Relaxed structures from a DFT study of W on Rh's site at the antiphase boundary on (110) in RhAl (Pm-3m)

They can include metastable forms and reference structures, such as a clean host or a free molecule. Learned potentials proposed many of the starting structures, and made any amorphous part.

A guest at one site (Al66Rh65W), relaxed in r2SCAN:
132
Lattice="0 8.4251 0 -8.9361 0 0 -1.4894 0.828 23.3657" pbc="T T T"
Rh -8.934 1.673 0.918
Rh -5.955 1.673 0.917
Rh -2.976 1.673 0.918
Al -7.444 3.779 0.921
Al -4.466 3.78 0.92
Al -1.486 3.779 0.919
Rh -8.933 5.886 0.919
Rh -5.955 5.886 0.92
Rh -2.976 5.886 0.916
Al -7.444 7.992 0.922
Al -4.465 7.991 0.923
Al -1.486 7.991 0.922
Al -7.444 1.679 3.029
Al -4.466 1.677 3.028
Al -1.487 1.677 3.028
Rh -8.934 3.786 3.017
Rh -5.955 3.786 3.016
Rh -2.976 3.787 3.014
Al -7.445 5.891 3.031
Al -4.465 5.892 3.029
Al -1.488 5.892 3.029
Rh -8.933 7.998 3.02
Rh -5.956 7.999 3.019
Rh -2.976 7.996 3.017
Rh -8.936 1.685 5.112
Rh -5.955 1.686 5.112
Rh -2.977 1.678 5.109
Al -7.445 3.788 5.135
Al -4.459 3.787 5.129
Al -1.496 3.787 5.129
Rh -8.934 5.896 5.118
Rh -5.956 5.896 5.117
Rh -2.977 5.898 5.116
Al -7.445 8.004 5.144
Al -4.469 8.001 5.14
Al -1.485 8.001 5.14
Rh -8.946 3.77 7.192
Rh -5.946 3.771 7.191
Rh -2.978 3.777 7.197
Rh -8.94 8.017 7.21
Rh -5.951 8.016 7.209
Rh -2.977 7.997 7.204
Al -7.444 1.672 7.258
Al -4.457 1.677 7.263
Al -1.496 1.677 7.263
Al -7.445 5.906 7.259
Al -4.462 5.89 7.261
Al -1.492 5.89 7.26
Rh -2.976 1.605 9.304
Al -7.445 3.863 9.261
Rh -2.975 5.796 9.298
Rh -8.953 5.855 9.282
Rh -5.935 5.854 9.283
Rh -8.883 1.648 9.373
Rh -6.004 1.646 9.372
Al -4.468 3.736 9.388
Al -1.487 3.736 9.387
Al -7.445 7.936 9.404
Al -4.448 7.937 9.383
Al -1.508 7.937 9.383
W -7.446 2.401 11.477
Al -2.974 0.45 11.619
Al -2.974 4.619 11.609
Al -8.902 4.669 11.584
Al -5.982 4.667 11.585
Rh -4.516 2.561 11.691
Rh -1.433 2.562 11.691
Rh -7.443 6.784 11.702
Rh -4.445 6.75 11.699
Rh -1.508 6.751 11.7
Al -9.03 8.762 11.67
Al -5.856 8.764 11.67
Al -2.976 2.486 13.711
Al -8.931 6.692 13.731
Al -5.954 6.692 13.73
Al -2.975 6.688 13.738
Al -8.942 2.484 13.765
Al -5.942 2.485 13.764
Rh -7.442 4.56 13.772
Rh -4.462 4.583 13.786
Rh -1.486 4.582 13.787
Rh -7.442 8.832 13.796
Rh -4.447 8.802 13.815
Rh -1.5 8.803 13.815
Rh -7.442 2.477 15.893
Rh -4.459 2.48 15.888
Rh -1.488 2.48 15.889
Al -8.929 4.585 15.85
Al -5.955 4.585 15.85
Al -2.975 4.584 15.852
Rh -7.442 6.691 15.869
Rh -4.466 6.686 15.879
Rh -1.482 6.686 15.879
Al -8.931 8.797 15.861
Al -5.954 8.797 15.861
Al -2.974 8.797 15.875
Al -8.933 2.483 17.969
Al -5.952 2.483 17.969
Al -2.975 2.484 17.973
Rh -7.443 4.59 17.975
Rh -4.464 4.589 17.979
Rh -1.485 4.589 17.979
Al -8.931 6.694 17.965
Al -5.955 6.694 17.965
Al -2.975 6.693 17.966
Rh -7.443 8.798 17.98
Rh -4.465 8.798 17.982
Rh -1.485 8.798 17.982
Rh -7.443 2.488 20.078
Rh -4.465 2.487 20.079
Rh -1.486 2.487 20.079
Al -8.933 4.595 20.074
Al -5.954 4.594 20.074
Al -2.975 4.594 20.075
Rh -7.443 6.699 20.078
Rh -4.465 6.7 20.079
Rh -1.486 6.7 20.078
Al -8.932 8.806 20.077
Al -5.955 8.806 20.077
Al -2.975 8.806 20.077
Al -8.933 2.494 22.181
Al -5.955 2.495 22.181
Al -2.976 2.494 22.181
Rh -7.444 4.601 22.181
Rh -4.465 4.6 22.181
Rh -1.486 4.6 22.18
Al -8.933 6.707 22.181
Al -5.955 6.707 22.181
Al -2.975 6.707 22.181
Rh -7.444 8.813 22.182
Rh -4.465 8.814 22.182
Rh -1.486 8.813 22.182

A guest at one site (Al66Rh65W, net moment 1.8 μB), relaxed in r2SCAN:
132
Lattice="0 8.4251 0 -8.9361 0 0 -1.4894 0.828 23.3657" pbc="T T T"
Rh -8.933 1.665 0.919
Rh -5.955 1.665 0.92
Rh -2.976 1.665 0.919
Al -7.444 3.771 0.923
Al -4.465 3.771 0.924
Al -1.486 3.771 0.923
Rh -8.933 5.878 0.92
Rh -5.954 5.878 0.92
Rh -2.976 5.878 0.92
Al -7.444 7.984 0.923
Al -4.465 7.984 0.923
Al -1.486 7.984 0.923
Al -7.444 1.666 3.03
Al -4.466 1.666 3.03
Al -1.487 1.667 3.03
Rh -8.933 3.774 3.016
Rh -5.955 3.774 3.016
Rh -2.976 3.773 3.016
Al -7.444 5.879 3.031
Al -4.466 5.879 3.031
Al -1.486 5.879 3.031
Rh -8.934 7.986 3.016
Rh -5.955 7.986 3.016
Rh -2.976 7.986 3.016
Rh -8.934 1.668 5.108
Rh -5.955 1.668 5.108
Rh -2.977 1.668 5.11
Al -7.444 3.772 5.139
Al -4.466 3.773 5.138
Al -1.487 3.773 5.138
Rh -8.933 5.88 5.111
Rh -5.956 5.88 5.111
Rh -2.976 5.879 5.11
Al -7.444 7.984 5.138
Al -4.466 7.984 5.138
Al -1.486 7.984 5.138
Rh -8.934 3.763 7.193
Rh -5.954 3.764 7.193
Rh -2.976 3.766 7.194
Rh -8.934 7.977 7.191
Rh -5.955 7.977 7.191
Rh -2.976 7.974 7.193
Al -7.444 1.658 7.256
Al -4.46 1.657 7.26
Al -1.491 1.657 7.26
Al -7.444 5.869 7.269
Al -4.466 5.869 7.263
Al -1.485 5.87 7.264
Rh -8.934 1.593 9.281
Rh -5.952 1.593 9.281
Rh -2.975 1.584 9.297
Rh -8.939 5.806 9.301
Rh -5.946 5.805 9.301
Rh -2.975 5.798 9.296
Al -7.444 3.72 9.375
Al -4.466 3.71 9.377
Al -1.487 3.711 9.377
Al -7.444 7.916 9.378
Al -4.46 7.922 9.372
Al -1.492 7.922 9.371
Al -8.973 0.499 11.544
Al -5.914 0.499 11.546
Al -2.975 0.466 11.617
Al -8.927 4.681 11.599
Al -5.959 4.68 11.6
Al -2.976 4.695 11.605
Rh -7.445 2.603 11.68
Rh -4.449 2.605 11.675
Rh -1.504 2.606 11.675
Rh -7.444 6.82 11.717
Rh -4.472 6.804 11.685
Rh -1.482 6.804 11.685
Al -8.956 2.536 13.714
Al -5.932 2.534 13.714
Al -2.976 2.488 13.726
Al -2.976 6.734 13.725
W -7.445 8.792 13.724
Rh -7.443 4.615 13.794
Rh -4.453 4.606 13.798
Rh -1.498 4.606 13.799
Al -8.983 6.666 13.754
Al -5.905 6.667 13.755
Rh -4.463 8.825 13.796
Rh -1.488 8.826 13.795
Al -2.976 8.809 15.849
Rh -7.444 2.484 15.882
Rh -4.46 2.491 15.889
Rh -1.49 2.491 15.889
Al -8.927 4.593 15.864
Al -5.959 4.593 15.864
Al -2.975 4.592 15.864
Rh -7.443 6.69 15.903
Rh -4.452 6.694 15.899
Rh -1.498 6.694 15.899
Al -8.95 8.802 15.885
Al -5.937 8.802 15.884
Al -8.929 2.488 17.967
Al -5.958 2.488 17.966
Al -2.975 2.487 17.969
Rh -7.443 4.59 17.995
Rh -4.465 4.59 17.988
Rh -1.486 4.59 17.989
Al -8.931 6.696 17.971
Al -5.956 6.697 17.971
Al -2.975 6.698 17.978
Rh -7.443 8.805 17.995
Rh -4.462 8.805 17.988
Rh -1.488 8.805 17.989
Rh -7.443 2.487 20.086
Rh -4.465 2.487 20.084
Rh -1.486 2.487 20.084
Al -8.932 4.593 20.081
Al -5.955 4.593 20.081
Al -2.976 4.593 20.079
Rh -7.444 6.699 20.087
Rh -4.465 6.699 20.085
Rh -1.486 6.699 20.085
Al -8.933 8.807 20.08
Al -5.954 8.807 20.08
Al -2.976 8.807 20.082
Al -8.933 2.49 22.184
Al -5.955 2.49 22.184
Al -2.976 2.49 22.183
Rh -7.444 4.596 22.187
Rh -4.465 4.597 22.185
Rh -1.487 4.596 22.185
Al -8.933 6.703 22.185
Al -5.955 6.703 22.185
Al -2.976 6.703 22.185
Rh -7.444 8.809 22.185
Rh -4.465 8.809 22.185
Rh -1.486 8.809 22.185

A guest at one site (Al66Rh65W), relaxed in r2SCAN:
132
Lattice="0 8.4251 0 -8.9361 0 0 -1.4894 0.828 23.3657" pbc="T T T"
Rh -8.934 1.667 0.922
Rh -5.954 1.667 0.923
Rh -2.975 1.667 0.922
Al -7.444 3.772 0.926
Al -4.465 3.772 0.926
Al -1.486 3.772 0.925
Rh -8.934 5.879 0.923
Rh -5.954 5.879 0.927
Rh -2.975 5.879 0.923
Al -7.444 7.986 0.926
Al -4.465 7.986 0.926
Al -1.486 7.986 0.925
Al -7.444 1.666 3.033
Al -4.466 1.666 3.033
Al -1.487 1.666 3.033
Rh -8.934 3.773 3.019
Rh -5.955 3.772 3.02
Rh -2.976 3.773 3.019
Al -7.444 5.878 3.034
Al -4.466 5.878 3.034
Al -1.486 5.878 3.034
Rh -8.934 7.986 3.018
Rh -5.955 7.986 3.02
Rh -2.976 7.985 3.019
Rh -8.935 1.664 5.112
Rh -5.955 1.664 5.113
Rh -2.977 1.664 5.113
Al -7.444 3.768 5.141
Al -4.466 3.768 5.142
Al -1.487 3.768 5.142
Rh -8.934 5.877 5.113
Rh -5.955 5.877 5.113
Rh -2.976 5.876 5.113
Al -7.444 7.981 5.141
Al -4.465 7.981 5.142
Al -1.487 7.981 5.141
Rh -8.934 3.758 7.195
Rh -5.955 3.757 7.195
Rh -2.976 3.757 7.198
Rh -8.934 7.971 7.195
Rh -5.955 7.971 7.195
Rh -2.976 7.971 7.197
Al -7.444 1.651 7.264
Al -4.464 1.651 7.268
Al -1.488 1.651 7.268
Al -7.444 5.863 7.267
Al -4.463 5.863 7.265
Al -1.488 5.863 7.265
Rh -8.933 1.577 9.293
Rh -5.955 1.577 9.292
Rh -2.975 1.576 9.302
Rh -8.938 5.785 9.293
Rh -5.948 5.785 9.293
Rh -2.975 5.787 9.297
Al -7.444 3.701 9.382
Al -4.466 3.697 9.385
Al -1.487 3.698 9.385
Al -7.445 7.911 9.374
Al -4.467 7.912 9.382
Al -1.487 7.912 9.383
Al -8.928 0.46 11.601
Al -5.96 0.46 11.6
Al -2.976 0.461 11.608
Al -8.931 4.675 11.604
Al -5.956 4.676 11.604
Al -2.976 4.674 11.604
Rh -7.444 2.586 11.667
Rh -4.463 2.581 11.688
Rh -1.49 2.582 11.686
Rh -7.446 6.79 11.651
Rh -4.467 6.796 11.679
Rh -1.487 6.797 11.679
Al -8.941 2.513 13.707
Al -5.95 2.513 13.711
Al -2.976 2.51 13.735
Rh -7.444 4.651 13.75
Al -8.926 6.723 13.711
Al -5.963 6.723 13.71
Al -2.977 6.723 13.722
Rh -4.458 4.625 13.781
Rh -1.495 4.626 13.781
Rh -7.444 8.798 13.752
Rh -4.46 8.819 13.783
Rh -1.493 8.819 13.782
W -7.443 2.493 15.859
Rh -4.438 2.495 15.878
Rh -1.513 2.495 15.876
Al -8.934 4.614 15.85
Al -5.953 4.614 15.851
Al -2.975 4.594 15.853
Rh -7.443 6.711 15.876
Rh -4.465 6.708 15.88
Rh -1.485 6.708 15.88
Al -8.939 8.804 15.854
Al -5.947 8.803 15.855
Al -2.975 8.825 15.854
Al -8.932 2.494 17.97
Al -5.951 2.494 17.975
Al -2.975 2.494 17.953
Rh -7.443 4.634 18.022
Rh -4.457 4.606 17.989
Rh -1.491 4.606 17.989
Al -8.926 6.707 17.973
Al -5.959 6.707 17.973
Al -2.974 6.706 17.965
Rh -7.443 8.779 18.021
Rh -4.456 8.804 17.991
Rh -1.492 8.805 17.991
Rh -7.443 2.493 20.101
Rh -4.464 2.493 20.081
Rh -1.485 2.493 20.081
Al -8.93 4.602 20.079
Al -5.956 4.602 20.079
Al -2.974 4.6 20.075
Rh -7.443 6.707 20.115
Rh -4.463 6.705 20.089
Rh -1.487 6.705 20.09
Al -8.93 8.81 20.08
Al -5.956 8.81 20.08
Al -2.974 8.812 20.077
Al -8.933 2.494 22.185
Al -5.954 2.494 22.185
Al -2.975 2.494 22.182
Rh -7.443 4.6 22.195
Rh -4.463 4.599 22.188
Rh -1.486 4.599 22.188
Al -8.933 6.707 22.19
Al -5.953 6.706 22.19
Al -2.975 6.706 22.184
Rh -7.443 8.814 22.196
Rh -4.464 8.814 22.188
Rh -1.487 8.814 22.188

A guest at one site (Al66Rh65W), relaxed in r2SCAN:
132
Lattice="0 8.4251 0 -8.9361 0 0 -1.4894 0.828 23.3657" pbc="T T T"
Rh -8.932 1.667 0.92
Rh -5.955 1.667 0.94
Rh -2.976 1.667 0.92
Al -7.441 3.775 0.928
Al -4.467 3.775 0.928
Al -1.486 3.773 0.924
Rh -8.935 5.879 0.932
Rh -2.973 5.88 0.932
Al -7.441 7.983 0.928
Al -4.468 7.983 0.928
Al -1.486 7.985 0.924
Rh -5.954 5.879 0.959
Al -7.444 1.665 3.037
Al -4.466 1.665 3.036
Al -1.487 1.665 3.032
Rh -8.934 3.771 3.024
Rh -5.955 3.772 3.032
Rh -2.975 3.771 3.024
Al -7.445 5.878 3.042
Al -4.465 5.878 3.042
Al -1.487 5.878 3.036
Rh -8.934 7.987 3.024
Rh -5.955 7.986 3.032
Rh -2.975 7.987 3.024
Rh -8.935 1.664 5.118
Rh -5.956 1.664 5.12
Rh -2.976 1.663 5.118
Al -7.444 3.767 5.147
Al -4.466 3.767 5.147
Al -1.487 3.767 5.145
Rh -8.935 5.876 5.119
Rh -5.955 5.876 5.123
Rh -2.976 5.876 5.119
Al -7.444 7.981 5.147
Al -4.466 7.981 5.146
Al -1.487 7.981 5.145
Rh -8.934 3.758 7.201
Rh -5.955 3.757 7.203
Rh -2.977 3.758 7.201
Rh -8.934 7.97 7.201
Rh -5.955 7.97 7.203
Rh -2.976 7.97 7.201
Al -7.444 1.65 7.272
Al -4.466 1.65 7.271
Al -1.487 1.65 7.27
Al -7.443 5.863 7.272
Al -4.466 5.863 7.272
Al -1.486 5.863 7.272
Rh -8.935 1.576 9.302
Rh -5.952 1.575 9.303
Rh -2.975 1.576 9.301
Rh -8.932 5.788 9.302
Rh -5.954 5.788 9.303
Rh -2.975 5.788 9.302
Al -7.444 3.698 9.386
Al -4.466 3.698 9.387
Al -1.487 3.698 9.386
Al -7.445 7.912 9.385
Al -4.465 7.911 9.387
Al -1.487 7.91 9.387
Al -8.932 0.462 11.605
Al -5.954 0.461 11.605
Al -2.976 0.463 11.605
Al -8.932 4.673 11.605
Al -5.955 4.673 11.604
Al -2.976 4.674 11.606
Rh -7.444 2.581 11.684
Rh -4.465 2.584 11.689
Rh -1.488 2.584 11.688
Rh -7.446 6.796 11.681
Rh -4.464 6.796 11.687
Rh -1.488 6.796 11.687
Al -8.933 2.51 13.719
Al -5.955 2.509 13.72
Al -2.976 2.509 13.725
Al -8.933 6.722 13.716
Al -5.956 6.722 13.715
Al -2.976 6.722 13.721
Rh -7.443 4.612 13.778
Rh -4.464 4.614 13.788
Rh -1.487 4.614 13.788
Rh -7.443 8.83 13.779
Rh -4.463 8.829 13.788
Rh -1.487 8.829 13.787
Al -8.929 4.607 15.845
Al -5.957 4.607 15.845
Al -2.975 4.604 15.85
Rh -7.443 6.709 15.838
Al -8.929 8.814 15.845
Al -5.957 8.814 15.845
Al -2.975 8.817 15.849
Rh -7.442 2.497 15.858
Rh -4.465 2.497 15.878
Rh -1.484 2.496 15.878
Rh -4.462 6.709 15.867
Rh -1.488 6.709 15.867
Rh -7.443 4.637 17.928
Al -8.926 6.707 17.948
Al -5.961 6.707 17.948
Rh -7.443 8.775 17.93
Al -8.931 2.494 17.957
Al -5.957 2.494 17.96
Al -2.975 2.495 17.971
Rh -4.459 4.609 17.966
Rh -1.492 4.609 17.965
Al -2.976 6.707 17.959
Rh -4.458 8.803 17.965
Rh -1.492 8.803 17.965
W -7.443 2.493 20.076
Rh -4.429 2.493 20.077
Rh -1.521 2.493 20.075
Al -8.932 4.603 20.072
Al -5.955 4.603 20.073
Al -2.975 4.593 20.073
Rh -7.443 6.706 20.076
Rh -4.468 6.706 20.077
Rh -1.483 6.706 20.076
Al -8.932 8.809 20.072
Al -5.955 8.809 20.073
Al -2.975 8.82 20.073
Al -8.93 2.494 22.182
Al -5.955 2.495 22.185
Al -2.975 2.494 22.17
Rh -7.444 4.641 22.229
Rh -4.458 4.61 22.193
Rh -1.492 4.609 22.193
Al -8.928 6.707 22.192
Al -5.959 6.707 22.192
Al -2.975 6.707 22.182
Rh -7.444 8.774 22.229
Rh -4.458 8.804 22.193
Rh -1.492 8.804 22.193

A guest at one site (Al66Rh65W), relaxed in r2SCAN:
132
Lattice="0 8.4251 0 -8.9361 0 0 -1.4894 0.828 23.3657" pbc="T T T"
Rh -8.94 1.676 0.93
Rh -2.969 1.677 0.931
Al -7.438 3.773 0.934
Al -4.471 3.773 0.934
Al -1.486 3.773 0.924
Rh -8.939 5.87 0.93
Rh -2.969 5.87 0.93
Al -7.441 7.986 0.924
Al -4.466 7.986 0.927
Al -1.486 7.985 0.912
Rh -5.955 1.706 0.967
Rh -5.955 5.841 0.967
Al -7.441 1.668 3.039
Al -4.468 1.668 3.039
Al -1.487 1.666 3.035
Rh -8.935 3.773 3.031
Rh -2.973 3.773 3.03
Al -7.441 5.876 3.039
Al -4.469 5.876 3.039
Al -1.486 5.878 3.035
Rh -8.933 7.985 3.019
Rh -5.955 7.986 3.04
Rh -2.977 7.985 3.019
Rh -5.955 3.773 3.058
Rh -8.935 1.662 5.121
Rh -5.955 1.662 5.13
Rh -2.976 1.662 5.121
Al -1.487 3.768 5.147
Rh -8.935 5.877 5.121
Rh -5.955 5.878 5.13
Rh -2.976 5.877 5.121
Al -7.444 7.98 5.147
Al -4.466 7.98 5.147
Al -1.487 7.98 5.142
Al -7.444 3.768 5.152
Al -4.466 3.768 5.152
Rh -8.935 3.757 7.204
Rh -5.955 3.757 7.209
Rh -2.976 3.757 7.204
Rh -8.935 7.97 7.203
Rh -5.955 7.971 7.206
Rh -2.975 7.97 7.203
Al -7.443 1.65 7.275
Al -4.466 1.649 7.274
Al -1.487 1.65 7.272
Al -7.443 5.864 7.275
Al -4.466 5.864 7.274
Al -1.486 5.863 7.272
Rh -8.933 1.576 9.304
Rh -5.953 1.576 9.307
Rh -2.975 1.575 9.304
Rh -8.934 5.789 9.304
Rh -5.953 5.789 9.307
Rh -2.975 5.788 9.304
Al -7.444 3.699 9.388
Al -4.466 3.698 9.388
Al -1.487 3.698 9.388
Al -7.444 7.911 9.387
Al -4.466 7.911 9.388
Al -1.487 7.911 9.388
Al -8.932 0.461 11.606
Al -5.955 0.461 11.607
Al -2.976 0.462 11.606
Al -8.932 4.674 11.606
Al -5.954 4.673 11.607
Al -2.975 4.675 11.606
Rh -7.445 2.583 11.688
Rh -4.465 2.584 11.69
Rh -1.487 2.584 11.69
Rh -7.445 6.796 11.687
Rh -4.465 6.797 11.691
Rh -1.487 6.797 11.691
Al -8.932 2.509 13.72
Al -5.955 2.509 13.72
Al -2.976 2.509 13.722
Al -8.932 6.723 13.72
Al -5.955 6.723 13.72
Al -2.975 6.723 13.722
Rh -7.443 4.615 13.786
Rh -4.464 4.615 13.79
Rh -1.486 4.615 13.79
Rh -7.443 8.827 13.788
Rh -4.463 8.827 13.792
Rh -1.487 8.828 13.791
Al -8.933 4.604 15.843
Al -5.954 4.604 15.842
Al -2.975 4.604 15.848
Al -8.932 8.817 15.847
Al -5.954 8.817 15.847
Rh -7.443 2.495 15.865
Rh -4.463 2.495 15.874
Rh -1.486 2.495 15.874
Rh -7.443 6.71 15.865
Rh -4.463 6.71 15.874
Rh -1.486 6.71 15.874
Al -2.975 8.817 15.852
Rh -7.444 4.6 17.936
Al -8.93 2.497 17.956
Al -5.957 2.497 17.956
Al -2.976 2.494 17.96
Rh -4.463 4.6 17.964
Rh -1.489 4.599 17.964
Al -8.93 6.704 17.956
Al -5.957 6.704 17.956
Al -2.975 6.707 17.96
Rh -7.443 8.812 17.955
Rh -4.466 8.812 17.976
Rh -1.485 8.812 17.976
Rh -7.444 2.531 20.027
Rh -7.443 6.666 20.028
Rh -4.459 2.502 20.064
Rh -1.493 2.502 20.064
Al -8.927 4.599 20.06
Al -5.96 4.599 20.06
Al -2.976 4.6 20.07
Rh -4.459 6.696 20.064
Rh -1.493 6.696 20.064
Al -8.932 8.812 20.067
Al -5.957 8.812 20.071
Al -2.976 8.812 20.082
Al -8.932 2.497 22.18
Al -5.956 2.497 22.181
Al -2.976 2.487 22.18
Rh -7.444 4.6 22.18
Rh -4.468 4.6 22.18
Rh -1.483 4.6 22.18
Al -8.932 6.704 22.179
Al -5.956 6.704 22.18
Al -2.976 6.714 22.18
W -7.444 8.813 22.18
Rh -4.429 8.813 22.181
Rh -1.522 8.813 22.179
